Relaxed structures: Si0.25Ge0.75/Si0.5Ge0.5 on Ge(001)

Each layer is strained to the substrate's lattice, and an alloy is one quasirandom cell.

A superlattice of the two layers (Ge60Si36), relaxed in r2SCAN:
96
Lattice="7.9903 0 0 0 7.9903 0 0 0 32.9829" pbc="T T T"
Ge 7.982 0.005 0.705
Ge 4.001 3.998 0.657
Ge 7.986 3.991 0.696
Ge 4.003 7.989 0.653
Ge 2.011 0.017 2.084
Ge 2.005 3.981 2.079
Ge 5.986 4.025 2.1
Ge 5.978 7.964 2.119
Ge 2.025 2.003 3.52
Ge 5.965 2.011 3.508
Ge 1.997 5.99 3.465
Si 5.991 5.983 3.488
Si 4 2.03 4.893
Ge 7.985 2.003 4.917
Ge 4.014 5.961 4.854
Ge 7.969 5.988 4.871
Ge 4.005 0.018 6.218
Si 3.976 3.98 6.241
Si 7.981 7.975 6.243
Si 0.017 4.01 6.265
Si 2.002 4.001 7.576
Ge 5.985 4.024 7.604
Ge 1.977 7.984 7.595
Ge 6.014 7.96 7.628
Ge 1.992 2.029 8.969
Ge 5.998 2.002 8.996
Ge 2.024 5.961 8.987
Si 5.968 5.988 9.01
Ge 0.001 2.007 10.398
Ge 3.994 2 10.386
Si 4.018 5.99 10.355
Ge 7.967 5.983 10.367
Ge 4.006 4.033 11.759
Ge 7.982 4.002 11.802
Ge 3.999 7.952 11.758
Ge 7.989 7.984 11.789
Ge 2.01 4.007 13.175
Ge 5.983 4.022 13.208
Ge 2.007 7.98 13.186
Ge 5.985 7.964 13.206
Ge 2.032 2.005 14.586
Ge 5.961 2.002 14.606
Ge 1.997 5.987 14.598
Si 5.993 5.99 14.584
Ge 0.009 2.021 15.985
Si 3.99 2.02 15.985
Ge 4.03 5.969 15.969
Ge 7.955 5.968 15.98
Ge 4 0.025 17.348
Si 4 3.971 17.33
Si 7.986 3.995 17.364
Ge 7.987 7.989 17.384
Si 5.981 0.029 18.725
Si 2.009 4.018 18.651
Si 5.982 3.963 18.661
Si 2.01 7.966 18.715
Ge 2.023 2.014 20.024
Si 5.967 2.013 20.027
Si 2.029 5.975 20.012
Ge 5.962 5.975 20.023
Si 4.023 2.029 21.383
Ge 7.959 2.029 21.396
Ge 0.034 5.96 21.386
Si 3.964 5.96 21.381
Si 3.994 3.995 22.713
Ge 3.994 7.989 22.714
Si 0.001 3.997 22.772
Ge 0.001 7.988 22.777
Ge 2.013 3.964 24.102
Ge 5.977 4.028 24.101
Ge 2.016 0.03 24.165
Ge 5.974 7.958 24.163
Si 2.029 2.017 25.521
Ge 5.962 2.016 25.52
Ge 2.028 5.973 25.522
Si 5.961 5.973 25.523
Ge 0.032 2.032 26.881
Si 3.966 2.032 26.876
Si 4.023 5.958 26.878
Ge 7.959 5.958 26.882
Ge 3.994 0 28.207
Si 3.994 3.995 28.221
Ge 0.001 0.001 28.27
Si 0.001 3.994 28.278
Si 5.974 0.03 29.591
Si 2.013 4.025 29.564
Si 5.977 3.965 29.558
Si 2.017 7.961 29.596
Ge 2.032 2.003 30.914
Si 5.957 2.003 30.91
Si 2.03 5.989 30.918
Ge 5.961 5.988 30.905
Si 4.026 2.002 32.282
Ge 7.956 1.998 32.267
Ge 0.025 5.993 32.273
Si 3.973 5.99 32.275
